Relaxed point defects in Sc2Si2O7 (Fd-3m)

Each is one defect in a periodic cell, named by the atoms that it adds and removes. Nearby atoms may have rearranged, and its site needn't be the most stable one. Unless it was free, the lattice is the bulk crystal's, which may come from another functional.

Sb in place of one Si atom (O56SbSc16Si15, charge -1), loosely relaxed in r2SCAN:
88
Lattice="0 9.2863 0 -9.2863 0 0 0 0 9.2863" pbc="T T T"
Si -4.611 0.002 0.003
Sc -9.231 0.056 0.044
Si -2.299 2.341 0.028
Si -9.284 4.676 0.003
Si -6.946 6.988 0.028
Sc -6.907 2.38 0.058
Sc -2.239 7.048 0.108
O -1.119 3.491 0.705
O -5.796 8.168 0.704
O -3.487 5.8 0.983
O -8.083 1.204 1.203
O -5.302 1.168 1.168
O -1.602 1.164 1.164
O -3.47 2.981 1.16
O -8.118 3.986 1.168
O -6.306 5.816 1.16
O -0.682 5.836 1.169
O -8.123 7.685 1.164
O -3.451 8.605 1.17
O -5.801 3.485 1.651
O -1.151 8.135 1.668
Sc -2.38 4.578 2.206
Sc -4.712 6.905 2.206
Si -2.298 0.028 2.342
Si -4.631 2.314 2.313
Si -6.972 4.656 2.314
Si -9.258 6.988 2.342
Sc -6.91 0.053 2.377
Sc -9.233 2.376 2.377
O -3.468 1.163 2.978
O -8.124 5.818 2.978
O -3.867 3.425 3.423
O -5.86 5.418 3.424
O -3.289 5.998 3.442
O -1.118 0.706 3.491
O -5.799 1.651 3.487
O -7.636 3.487 3.486
O -1.211 3.468 3.468
O -5.819 8.077 3.468
O -8.582 8.169 3.491
O -1.011 6.363 3.572
O -2.922 8.276 3.572
O -8.119 1.168 3.984
Sc -2.384 2.204 4.572
Sc -7.081 6.903 4.571
Si -2.295 6.991 4.575
Si -9.283 0.003 4.677
Si -6.972 2.315 4.655
Sc -0.17 4.676 4.685
Sc -4.609 9.114 4.684
Sb -4.488 4.8 4.798
O -5.861 3.425 5.421
O -1.173 8.112 5.418
O -1.822 5.664 5.665
O -3.622 7.465 5.666
O -3.488 0.984 5.798
O -6.306 1.161 5.816
O -0.684 1.169 5.836
O -8.126 2.981 5.816
O -8.302 5.799 5.799
O -8.117 8.603 5.836
O -3.289 3.442 5.993
O -5.844 5.998 5.993
O -1.012 3.573 6.367
O -5.714 8.275 6.367
Sc -4.71 2.208 6.905
Sc -7.078 4.578 6.906
Si -6.945 0.028 6.988
Sc -2.246 0.097 7.043
Si -9.259 2.342 6.988
Si -2.297 4.576 6.99
Sc -9.19 7.041 7.043
Si -4.711 6.99 6.99
O -3.628 5.659 7.459
O -8.124 1.163 7.682
O -1.149 1.665 8.136
O -5.818 3.469 8.078
O -1.177 5.418 8.113
O -7.622 8.137 8.136
O -3.869 8.109 8.113
O -5.797 0.705 8.169
O -8.581 3.49 8.169
O -1.103 8.184 8.184
O -2.922 3.569 8.272
O -5.718 6.363 8.272
O -3.45 1.167 8.604
O -8.119 5.836 8.604
Sc -4.603 4.682 9.114

Sb in place of one Si atom (O56SbSc16Si15, atomic moments summing to 0.8 μB), loosely relaxed in r2SCAN:
88
Lattice="0 9.2863 0 -9.2863 0 0 0 0 9.2863" pbc="T T T"
Sc -9.242 0.044 0.036
Si -4.617 0.002 0.002
Si -2.304 2.335 0.022
Si -9.284 4.669 0.002
Si -6.952 6.983 0.022
Sc -6.917 2.37 0.051
Sc -2.251 7.036 0.084
O -1.131 3.493 0.697
O -5.793 8.156 0.697
O -3.479 5.807 1.048
O -8.09 1.197 1.196
O -5.307 1.166 1.166
O -1.608 1.165 1.165
O -3.47 2.989 1.159
O -8.121 3.98 1.166
O -6.297 5.817 1.159
O -0.682 5.828 1.166
O -8.122 7.679 1.165
O -3.459 8.605 1.166
O -5.802 3.485 1.648
O -1.154 8.133 1.658
Sc -2.339 4.587 2.214
Sc -4.699 6.947 2.213
Si -2.304 0.023 2.335
Si -4.635 2.309 2.308
Si -6.978 4.652 2.309
Si -9.264 6.983 2.335
Sc -6.919 0.049 2.368
Sc -9.238 2.368 2.367
O -3.468 1.161 2.987
O -8.125 5.818 2.988
O -3.874 3.429 3.426
O -5.858 5.412 3.427
O -1.131 0.698 3.493
O -5.8 1.647 3.486
O -7.64 3.487 3.486
O -1.194 3.476 3.477
O -1.059 6.341 3.537
O -5.81 8.092 3.477
O -8.589 8.156 3.492
O -2.945 8.228 3.538
O -3.349 5.938 3.605
O -8.121 1.166 3.979
Sc -2.342 2.212 4.584
Sc -7.076 6.946 4.584
Si -2.288 6.998 4.603
Si -9.284 0.003 4.67
Si -6.978 2.309 4.652
Sb -4.541 4.742 4.744
Sc -0.138 4.68 4.686
Sc -4.606 9.149 4.685
O -5.859 3.428 5.415
O -1.166 8.121 5.391
O -1.767 5.708 5.708
O -3.58 7.519 5.707
O -3.48 1.048 5.806
O -6.298 1.16 5.817
O -0.683 1.167 5.827
O -8.127 2.989 5.817
O -8.238 5.806 5.806
O -8.12 8.604 5.827
O -3.348 3.603 5.935
O -5.684 5.939 5.935
O -1.058 3.54 6.344
O -5.747 8.229 6.344
Sc -4.698 2.214 6.947
Sc -7.073 4.588 6.949
Si -6.951 0.022 6.982
Sc -2.255 0.077 7.032
Si -9.264 2.335 6.983
Si -2.289 4.604 6.997
Sc -9.211 7.031 7.032
Si -4.683 6.998 6.998
O -3.585 5.702 7.514
O -8.122 1.164 7.676
O -1.153 1.656 8.134
O -5.808 3.478 8.093
O -1.168 5.392 8.122
O -7.63 8.134 8.133
O -3.894 8.119 8.122
O -5.794 0.698 8.156
O -8.589 3.493 8.156
O -2.945 3.536 8.226
O -5.751 6.341 8.225
O -1.116 8.17 8.17
O -3.459 1.165 8.604
O -8.122 5.828 8.604
Sc -4.602 4.684 9.148

N in place of one O atom (NO55Sc16Si16, charge +1, atomic moments summing to 1.5 μB), loosely relaxed in r2SCAN:
88
Lattice="0 9.2863 0 -9.2863 0 0 0 0 9.2863" pbc="T T T"
Sc -4.638 4.635 0
O -1.151 3.483 0.68
O -5.798 8.142 0.686
O -8.122 3.964 1.138
O -3.466 8.589 1.147
O -8.072 1.161 1.158
N -5.089 1.163 1.156
O -1.626 1.16 1.158
O -3.466 3.019 1.169
O -6.277 5.804 1.159
O -3.481 5.804 1.158
O -0.692 5.804 1.158
O -8.123 7.643 1.178
O -5.798 3.467 1.629
O -1.15 8.124 1.636
Sc -0.01 2.32 2.317
Si -6.963 4.64 2.318
Sc -2.308 4.667 2.334
Si -0.013 6.944 2.321
Sc -4.642 6.973 2.312
Si -2.307 9.283 2.322
Si -4.612 2.394 2.391
Sc -7.141 9.184 2.421
O -3.466 1.171 3.014
O -8.132 5.792 3.001
O -1.15 0.683 3.481
O -5.799 1.632 3.463
O -7.654 3.468 3.465
O -3.936 3.507 3.504
O -1.157 3.481 3.479
O -5.805 5.323 3.482
O -1.168 6.277 3.479
O -8.62 8.109 3.496
O -5.815 8.123 3.482
O -3.007 8.129 3.476
O -8.123 1.14 3.962
O -3.49 5.812 3.958
Sc -4.64 0.007 4.628
Si -6.964 2.321 4.637
Sc -9.28 4.643 4.634
Si -4.642 4.65 4.648
Si -2.328 6.962 4.642
Sc -2.304 2.338 4.669
Sc -6.93 6.941 4.666
Si -0.013 9.283 4.661
O -5.805 3.483 5.32
O -1.168 8.125 5.328
O -6.277 1.16 5.801
O -3.481 1.161 5.801
O -0.692 1.161 5.802
O -8.131 3.005 5.79
O -3.488 3.959 5.809
O -8.125 5.804 5.801
O -5.334 5.802 5.802
O -1.635 5.803 5.801
O -3.49 7.647 5.792
O -8.132 8.603 5.813
O -1.168 3.481 6.275
O -5.806 8.123 6.282
Si -0.012 2.324 6.943
Sc -6.931 4.667 6.937
Sc -2.308 9.269 6.936
Si -6.963 0 6.965
Sc -4.641 2.313 6.972
Si -2.328 4.645 6.96
Sc -9.281 6.968 6.963
Si -4.641 6.957 6.955
O -8.122 1.18 7.641
O -3.489 5.795 7.644
O -5.797 0.688 8.137
O -1.15 1.638 8.122
O -8.621 3.498 8.107
O -5.815 3.484 8.121
O -3.007 3.479 8.126
O -1.168 5.331 8.123
O -5.804 6.285 8.122
O -7.654 8.14 8.137
O -3.936 8.101 8.097
O -1.157 8.126 8.124
O -3.466 1.149 8.586
O -8.132 5.815 8.6
Sc -7.138 2.424 9.184
Si -4.612 9.213 9.211
Sc -0.007 0.004 9.282
Si -2.308 2.324 9.28
Si -0.012 4.663 9.281
Sc -2.304 6.937 9.271
Si -6.964 6.968 9.284

N in place of one O atom (NO55Sc16Si16, charge +3), loosely relaxed in r2SCAN:
88
Lattice="0 9.2863 0 -9.2863 0 0 0 0 9.2863" pbc="T T T"
Si -6.971 7.009 0.01
O -1.243 3.482 0.696
O -5.755 8.279 0.762
O -3.614 2.621 0.969
O -3.363 8.466 1.05
O -1.575 1.104 1.091
O -8.17 3.992 1.146
O -8.046 1.179 1.169
O -3.489 5.719 1.155
O -6.279 5.848 1.152
O -0.693 5.805 1.176
O -8.093 7.654 1.196
N -4.323 1.442 1.421
O -5.887 3.499 1.6
O -1.088 8.105 1.628
Si -2.246 9.189 2.249
Sc -0.068 2.292 2.29
Si -7.019 4.692 2.316
Si -9.278 6.961 2.324
Sc -4.627 6.988 2.301
Sc -2.216 4.796 2.39
Sc -7.154 9.169 2.421
O -3.61 0.995 2.606
Si -4.964 2.574 2.567
O -8.133 5.825 3.018
O -1.242 0.708 3.466
O -5.885 1.607 3.492
O -7.664 3.492 3.481
O -3.95 3.472 3.457
O -1.161 3.494 3.484
O -5.802 5.314 3.465
O -1.16 6.29 3.482
O -8.634 8.129 3.503
O -5.825 8.109 3.496
O -3.005 8.127 3.45
O -8.172 1.16 3.977
O -3.48 5.801 3.953
Sc -9.244 4.634 4.622
Si -2.332 6.974 4.642
Si -0.035 0.012 4.665
Si -7.021 2.33 4.681
Si -4.654 4.675 4.663
Sc -6.971 6.951 4.662
Sc -2.219 2.408 4.79
Sc -4.712 9.192 4.756
O -5.801 3.477 5.3
O -1.185 8.142 5.316
O -3.491 1.168 5.707
O -6.282 1.166 5.839
O -0.695 1.19 5.791
O -8.134 3.032 5.814
O -3.478 3.97 5.785
O -8.143 5.812 5.798
O -5.355 5.819 5.806
O -1.65 5.828 5.815
O -3.516 7.646 5.772
O -8.146 8.615 5.833
O -1.159 3.498 6.279
O -5.806 8.154 6.31
Si -9.278 2.337 6.948
Sc -6.966 4.683 6.94
Sc -2.321 9.249 6.906
Si -6.97 0.023 6.998
Sc -4.631 2.306 6.983
Si -2.332 4.657 6.961
Si -4.655 6.964 6.951
Sc -0.022 6.97 6.951
O -8.092 1.209 7.642
O -3.515 5.785 7.632
O -1.085 1.641 8.094
O -8.636 3.517 8.117
O -5.828 3.508 8.098
O -3.003 3.463 8.111
O -1.184 5.333 8.128
O -5.806 6.323 8.14
O -3.952 8.082 8.069
O -1.159 8.134 8.122
O -7.62 8.181 8.168
O -5.752 0.773 8.265
O -3.361 1.061 8.451
O -8.145 5.846 8.601
Si -2.243 2.263 9.175
Sc -7.16 2.444 9.167
Sc -4.702 4.768 9.172
Sc -2.308 6.918 9.249
Si -4.506 9.222 9.212
Sc -9.255 0.004 9.263
Si -0.036 4.677 9.285

N in place of one O atom (NO55Sc16Si16, atomic moments summing to 0.7 μB), loosely relaxed in r2SCAN:
88
Lattice="0 9.2863 0 -9.2863 0 0 0 0 9.2863" pbc="T T T"
Si -2.326 2.326 0
Sc -4.663 4.629 0.024
Si -0.009 4.65 0.002
Si -6.971 6.964 0
Sc -0.04 9.285 0.011
O -1.16 3.483 0.688
O -5.792 8.104 0.681
N -5.316 1.15 1.176
O -8.176 1.167 1.161
O -1.653 1.162 1.163
O -3.475 3.026 1.166
O -8.129 3.958 1.158
O -6.292 5.801 1.161
O -3.492 5.805 1.162
O -0.693 5.807 1.162
O -8.127 7.654 1.167
O -3.476 8.587 1.162
O -5.797 3.494 1.64
O -1.159 8.131 1.639
Sc -7.026 -0.001 2.327
Si -2.326 -0.001 2.327
Si -4.633 2.34 2.342
Sc -0.029 2.33 2.33
Si -6.971 4.645 2.325
Sc -2.336 4.656 2.339
Sc -4.652 6.988 2.304
Si -0.007 6.964 2.323
O -3.475 1.164 3.026
O -8.135 5.801 3.008
O -1.16 0.688 3.482
O -5.792 1.645 3.509
O -7.656 3.481 3.48
O -3.953 3.495 3.494
O -1.174 3.492 3.493
O -5.813 5.333 3.487
O -1.169 6.284 3.483
O -8.616 8.122 3.49
O -5.82 8.14 3.471
O -3.013 8.128 3.484
O -8.127 1.159 3.958
O -3.489 5.808 3.961
Sc -4.664 0.02 4.634
Si -0.007 0.002 4.648
Si -6.971 2.326 4.649
Si -4.649 4.649 4.648
Sc -0.009 4.649 4.648
Sc -6.962 6.966 4.635
Si -2.33 6.966 4.646
Sc -2.332 2.335 4.657
O -5.814 3.491 5.336
O -1.169 8.129 5.328
O -6.292 1.165 5.811
O -3.492 1.162 5.806
O -0.693 1.163 5.805
O -8.136 3.012 5.803
O -3.49 3.961 5.808
O -8.125 5.809 5.803
O -5.335 5.808 5.804
O -1.638 5.806 5.806
O -3.489 7.652 5.804
O -8.135 8.604 5.811
O -1.171 3.483 6.286
O -5.812 8.126 6.278
Si -6.97 0.001 6.967
Sc -4.652 2.309 6.985
Si -0.01 2.323 6.962
Si -2.331 4.646 6.966
Sc -6.949 4.652 6.957
Sc -9.279 6.976 6.966
Si -4.649 6.965 6.963
Sc -2.333 9.273 6.954
O -3.489 5.805 7.65
O -8.128 1.168 7.653
O -5.797 0.687 8.118
O -1.16 1.637 8.13
O -8.616 3.487 8.124
O -5.821 3.475 8.137
O -3.016 3.484 8.128
O -1.171 5.327 8.13
O -5.813 6.276 8.121
O -7.654 8.13 8.13
O -3.952 8.118 8.117
O -1.172 8.12 8.122
O -3.475 1.161 8.586
O -8.135 5.809 8.601
Sc -7.052 2.342 9.259
Sc -2.33 6.942 9.267
Si -4.632 9.27 9.27

N in place of one O atom (NO55Sc16Si16, charge +2, atomic moments summing to 0.8 μB), loosely relaxed in r2SCAN:
88
Lattice="0 9.2863 0 -9.2863 0 0 0 0 9.2863" pbc="T T T"
Si -0.049 4.665 0.016
Sc -2.305 6.935 0
Si -6.978 7.015 0.022
Sc -9.256 9.274 0.001
O -1.298 3.479 0.723
O -5.793 8.26 0.727
O -3.791 2.493 0.91
N -4.749 1.467 0.991
O -1.637 1.148 1.15
O -3.457 8.587 1.15
O -8.064 1.171 1.176
O -8.169 3.963 1.163
O -3.49 5.743 1.173
O -6.281 5.842 1.163
O -0.7 5.805 1.192
O -8.122 7.665 1.195
O -5.821 3.493 1.683
O -1.15 8.122 1.656
Sc -0.047 2.33 2.292
Si -6.979 4.656 2.345
Sc -4.647 7.013 2.289
Si 0 6.966 2.338
Si -2.316 9.283 2.333
Si -4.734 2.374 2.536
Sc -2.234 4.827 2.452
Sc -7.159 9.195 2.458
O -8.132 5.809 3.016
O -3.508 1.176 3.058
O -3.92 3.535 3.422
O -1.17 0.69 3.488
O -5.873 1.591 3.46
O -7.667 3.483 3.497
O -1.155 3.496 3.492
O -5.808 5.342 3.498
O -1.159 6.3 3.506
O -8.625 8.124 3.508
O -5.818 8.118 3.492
O -3.012 8.128 3.486
O -8.151 1.156 3.986
O -3.476 5.818 3.981
Si -4.642 4.659 4.646
Si -0.008 0.004 4.677
Si -6.988 2.319 4.658
Sc -2.275 2.3 4.662
Sc -9.252 4.602 4.672
Sc -6.915 6.923 4.676
Si -2.325 6.971 4.671
Sc -4.627 9.245 4.663
O -5.777 3.457 5.285
O -1.161 8.125 5.331
O -6.27 1.16 5.801
O -3.477 1.154 5.781
O -0.686 1.167 5.81
O -8.115 3.024 5.82
O -3.479 3.949 5.786
O -8.13 5.808 5.812
O -5.343 5.795 5.818
O -1.643 5.809 5.829
O -3.488 7.646 5.81
O -8.132 8.607 5.834
O -1.154 3.477 6.289
O -5.799 8.121 6.298
Sc -4.648 2.339 6.918
Sc -2.298 9.24 6.914
Si -6.946 0.014 6.972
Si -9.271 2.326 6.953
Si -2.329 4.624 6.968
Sc -6.997 4.673 6.993
Si -4.647 6.95 6.959
Sc -0.004 6.978 6.959
O -8.075 1.204 7.644
O -3.522 5.755 7.643
O -5.754 0.709 8.142
O -1.053 1.627 8.136
O -3.012 3.435 8.125
O -8.63 3.508 8.139
O -5.821 3.499 8.114
O -5.82 6.306 8.146
O -3.945 8.037 8.13
O -1.152 8.12 8.143
O -1.193 5.326 8.151
O -7.638 8.163 8.157
O -3.323 1.02 8.421
O -8.148 5.831 8.62
Si -2.259 2.229 9.164
Sc -7.119 2.424 9.207
Sc -4.738 4.776 9.221
Si -4.544 9.248 9.178

N in place of one O atom (NO111Sc32Si32, charge -1), relaxed in r2SCAN:
176
Lattice="-9.2863 0 9.2863 0 9.2863 9.2863 -9.2863 9.2863 0" pbc="T T T"
Sc -4.641 4.641 0
O -1.639 1.16 1.161
O -3.48 3.006 1.16
O -6.281 5.784 1.154
O -8.125 7.644 1.154
Si -4.639 2.321 2.322
Si -6.961 4.639 2.322
Si -9.279 6.972 2.325
Si -11.602 9.287 2.321
O -3.48 1.16 3.007
O -8.124 5.798 3.004
O -3.955 3.481 3.482
O -1.157 3.486 3.486
O -5.801 5.326 3.479
O -8.617 8.099 3.509
O -5.793 8.125 3.483
O -10.446 9.972 3.484
O -3.477 5.801 3.958
O -8.125 10.453 3.964
Sc -4.641 -0.001 4.641
Si -6.961 2.321 4.64
Si -4.643 4.646 4.646
Si -11.603 6.966 4.642
Sc -6.986 6.983 4.626
Si -2.322 6.964 4.644
Si -9.279 9.283 4.636
Sc -11.6 11.605 4.644
Si -6.965 11.607 4.652
O -5.801 3.478 5.326
O -10.449 8.126 5.335
O -6.281 1.154 5.785
O -8.124 3.003 5.799
O -3.477 3.957 5.801
O -10.921 5.804 5.804
O -8.125 5.803 5.804
O -5.324 5.804 5.804
O -1.631 5.804 5.804
O -12.768 7.65 5.802
O -3.477 7.649 5.807
O -8.124 8.603 5.81
O -12.766 10.444 5.798
O -9.969 10.448 5.805
O -6.281 10.453 5.824
O -8.125 12.296 5.808
O -5.801 8.128 6.282
O -10.443 12.769 6.28
Si -9.279 2.324 6.972
Si -11.603 4.641 6.966
Sc -6.986 4.624 6.983
Si -2.322 4.643 6.964
Si -13.926 6.965 6.966
Sc -9.288 6.964 6.965
Si -4.644 6.961 6.962
Sc -11.614 9.286 6.974
Si -6.961 9.285 6.969
Sc -13.929 11.598 6.968
Si -9.283 11.607 6.966
Sc -4.641 11.608 6.967
O -8.125 1.154 7.644
O -12.768 5.801 7.65
O -3.477 5.806 7.65
O -8.122 10.447 7.655
O -8.618 3.508 8.099
O -5.793 3.482 8.125
O -10.449 5.335 8.127
O -5.801 6.281 8.129
O -13.237 8.123 8.124
O -10.443 8.128 8.129
O -7.648 8.127 8.128
O -3.955 8.125 8.126
O -1.157 8.122 8.122
O -15.069 9.953 8.073
O -5.802 9.972 8.132
O -10.435 10.925 8.13
O -12.287 12.77 8.124
O -8.595 12.769 8.126
O -5.802 12.766 8.129
O -10.444 14.615 8.125
O -8.124 5.809 8.604
O -12.744 10.442 8.581
O -3.48 10.447 8.602
O -8.125 15.086 8.598
Si -11.602 2.32 9.288
Si -9.279 4.636 9.284
Sc -11.614 6.973 9.287
Si -6.961 6.968 9.286
Sc -18.555 9.284 9.284
Si -13.937 9.304 9.304
Sc -9.285 9.288 9.288
Si -4.639 9.286 9.286
Si -11.605 11.61 9.284
Sc -6.964 11.607 9.287
Sc -13.929 13.927 9.295
Si -9.284 13.928 9.287
Si -6.965 16.242 9.287
Sc -11.6 16.25 9.29
Sc -16.134 11.541 9.353
O -10.446 3.483 9.972
O -15.069 8.072 9.954
O -5.802 8.131 9.972
O -10.435 12.764 9.969
O -12.765 5.796 10.445
O -9.969 5.804 10.449
O -8.122 7.654 10.448
O -12.744 8.58 10.443
O -3.48 8.601 10.448
O -17.437 10.446 10.447
N -14.65 10.446 10.447
O -10.92 10.447 10.447
O -8.122 10.446 10.447
O -5.324 10.447 10.447
O -8.122 13.239 10.447
O -12.766 15.096 10.45
O -9.969 15.09 10.446
O -8.125 3.963 10.454
O -6.281 5.823 10.454
O -12.745 12.313 10.452
O -10.435 8.129 10.925
O -15.069 12.821 10.941
O -5.802 12.762 10.922
O -10.446 17.41 10.923
Sc -16.135 9.352 11.541
Sc -11.6 4.643 11.605
Si -6.965 4.652 11.607
Sc -13.929 6.966 11.599
Si -9.283 6.965 11.607
Sc -4.641 6.966 11.608
Si -11.605 9.283 11.611
Sc -6.964 9.286 11.608
Sc -18.555 11.61 11.611
Si -13.937 11.59 11.59
Sc -9.285 11.606 11.606
Sc -11.615 13.92 11.608
O -8.125 5.808 12.297
O -12.745 10.451 12.314
O -10.444 6.279 12.77
O -12.287 8.123 12.771
O -8.595 8.125 12.769
O -5.802 8.128 12.766
O -10.435 9.969 12.765
O -15.069 10.94 12.821
O -5.802 10.922 12.763
O -16.93 12.774 12.775
O -13.238 12.77 12.77
O -10.443 12.766 12.766
O -7.648 12.766 12.766
O -15.092 14.627 12.778
O -10.449 15.559 12.768
O -12.291 17.412 12.768
O -8.122 10.446 13.24
O -12.768 15.092 13.244
Sc -13.929 9.296 13.926
Si -9.284 9.287 13.929
Sc -11.614 11.608 13.921
Sc -18.566 13.93 13.931
Si -13.926 13.928 13.929
Sc -9.288 13.929 13.929
Sc -16.241 16.249 13.931
O -10.444 8.124 14.615
O -15.093 12.778 14.628
O -8.125 8.597 15.087
O -12.766 10.448 15.097
O -9.969 10.446 15.09
O -12.768 13.243 15.093
O -17.404 15.089 15.091
O -14.609 15.09 15.09
O -10.449 12.767 15.559
O -15.092 17.402 15.553
Si -6.965 9.287 16.242
Sc -16.241 13.931 16.25
Sc -11.601 9.288 16.251
Sc -18.566 16.249 16.25
O -10.446 10.922 17.411
O -12.291 12.767 17.413
O -15.093 15.553 17.403
O -16.93 17.406 17.407

Co in place of one Si atom (CoO56Sc16Si15, charge -1), loosely relaxed in r2SCAN:
88
Lattice="0 9.2863 0 -9.2863 0 0 0 0 9.2863" pbc="T T T"
Si -4.643 0 -0.001
Sc 0.001 0.001 -0.001
Si -2.32 2.32 -0.001
Sc -4.644 4.644 0
Si 0 4.644 -0.001
Si -6.966 6.966 -0.001
Sc -2.321 6.967 0.009
O -1.153 3.476 0.685
O -5.811 8.134 0.685
O -3.489 2.995 1.138
O -6.292 5.798 1.139
O -3.484 5.804 1.145
O -8.127 1.16 1.159
O -5.336 1.163 1.162
O -1.631 1.16 1.159
O -8.124 3.95 1.162
O -0.687 5.812 1.152
O -8.126 7.657 1.16
O -3.475 8.601 1.151
O -1.161 8.125 1.629
O -5.793 3.493 1.654
Si -2.32 0 2.32
Si -4.633 2.318 2.316
Sc -0.008 2.319 2.318
Si -6.97 4.653 2.316
Si 0 6.966 2.319
Sc -6.967 9.28 2.319
Sc -2.36 4.644 2.357
Sc -4.644 6.927 2.358
O -3.488 1.139 2.993
O -8.147 5.799 2.994
O -3.867 3.436 3.436
O -5.852 5.42 3.436
O -1.152 0.687 3.474
O -5.793 1.654 3.493
O -7.634 3.494 3.492
O -1.147 3.483 3.482
O -1.139 6.291 3.487
O -8.6 8.134 3.475
O -5.804 8.142 3.482
O -2.995 8.147 3.487
O -8.124 1.162 3.95
O -3.437 5.85 3.867
Sc -4.642 0.002 4.641
Si 0 0 4.642
Sc -2.36 2.36 4.644
Co -4.645 4.642 4.642
Sc 0.001 4.644 4.641
Sc -6.926 6.929 4.645
Si -2.317 6.969 4.632
Si -6.97 2.317 4.653
O -1.163 8.124 5.335
O -5.851 3.435 5.419
O -6.291 1.139 5.797
O -3.483 1.146 5.803
O -0.686 1.152 5.81
O -8.148 2.995 5.798
O -3.436 3.868 5.849
O -8.14 5.803 5.803
O -1.653 5.792 5.792
O -5.418 5.851 5.849
O -3.494 7.633 5.792
O -8.134 8.6 5.81
O -1.139 3.488 6.291
O -5.798 8.148 6.291
Sc -4.641 2.357 6.929
Sc -6.927 4.641 6.925
Si -6.966 0.001 6.965
Sc -2.32 0.006 6.962
Si -0.001 2.32 6.966
Si -2.317 4.634 6.968
Sc -9.278 6.964 6.967
Si -4.654 6.97 6.969
O -3.494 5.792 7.63
O -8.126 1.161 7.655
O -5.811 0.687 8.133
O -1.161 1.629 8.125
O -8.601 3.475 8.133
O -5.804 3.482 8.14
O -2.995 3.489 8.146
O -1.162 5.336 8.123
O -5.798 6.291 8.147
O -7.656 8.126 8.125
O -3.95 8.124 8.123
O -1.16 8.127 8.126
O -3.476 1.153 8.599
O -8.134 5.812 8.599
Sc -6.968 2.32 9.279

Co in place of one Si atom (CoO56Sc16Si15, charge +1, atomic moments summing to 1.9 μB), loosely relaxed in r2SCAN:
88
Lattice="0 9.2863 0 -9.2863 0 0 0 0 9.2863" pbc="T T T"
Sc -9.284 0.002 0.001
Si -4.643 0 -0.001
Sc -2.313 6.974 0.017
O -1.163 3.483 0.681
O -5.803 8.124 0.682
O -8.127 1.16 1.156
O -5.34 1.155 1.154
O -1.636 1.161 1.161
O -3.486 3.004 1.157
O -8.132 3.947 1.153
O -6.283 5.801 1.157
O -3.482 5.805 1.158
O -0.682 5.803 1.162
O -8.125 7.651 1.161
O -3.484 8.605 1.162
O -5.8 3.487 1.644
O -1.163 8.124 1.635
Si -2.32 -0.001 2.319
Si -4.66 2.302 2.3
Sc -0.006 2.312 2.311
Si -6.985 4.627 2.301
Sc -2.295 4.633 2.28
Sc -4.655 6.993 2.28
Si -0.001 6.966 2.319
Sc -6.975 9.281 2.311
O -3.488 1.157 3.003
O -8.13 5.798 3.002
O -1.164 0.681 3.483
O -5.801 1.645 3.484
O -7.642 3.486 3.484
O -3.91 3.452 3.451
O -1.157 3.48 3.478
O -5.834 5.376 3.451
O -1.157 6.283 3.489
O -8.606 8.123 3.483
O -5.807 8.13 3.478
O -3.003 8.129 3.489
O -8.132 1.155 3.944
O -3.453 5.833 3.917
Sc -4.642 0 4.642
Si 0 0 4.642
Si -6.985 2.302 4.626
Sc -2.291 2.289 4.642
Co -4.643 4.644 4.643
Sc -0.001 4.646 4.642
Sc -6.999 7 4.644
Si -2.302 6.985 4.659
O -1.155 8.132 5.343
O -5.834 3.454 5.368
O -6.284 1.158 5.797
O -3.48 1.156 5.806
O -0.68 1.163 5.802
O -8.129 3.003 5.796
O -3.453 3.91 5.833
O -8.129 5.806 5.806
O -5.377 5.835 5.834
O -1.645 5.801 5.801
O -3.486 7.641 5.8
O -8.123 8.606 5.802
O -1.157 3.488 6.282
O -5.799 8.13 6.282
Si -6.966 0.001 6.966
Sc -2.312 0.007 6.97
Sc -4.633 2.289 7.004
Si 0 2.321 6.966
Sc -6.994 4.65 6.999
Si -2.302 4.659 6.984
Sc -9.278 6.97 6.975
Si -4.627 6.985 6.985
O -8.124 1.162 7.649
O -3.487 5.799 7.64
O -5.803 0.682 8.123
O -1.162 1.634 8.123
O -8.604 3.484 8.123
O -5.805 3.48 8.127
O -3.004 3.486 8.127
O -1.155 5.341 8.131
O -5.801 6.282 8.127
O -7.652 8.125 8.123
O -3.946 8.132 8.131
O -1.159 8.127 8.13
O -3.484 1.163 8.604
O -8.125 5.804 8.603
Sc -6.976 2.313 9.272
Si -2.318 2.319 9.285
Sc -4.643 4.646 9.284
Si 0 4.643 9.285
Si -6.968 6.968 9.285
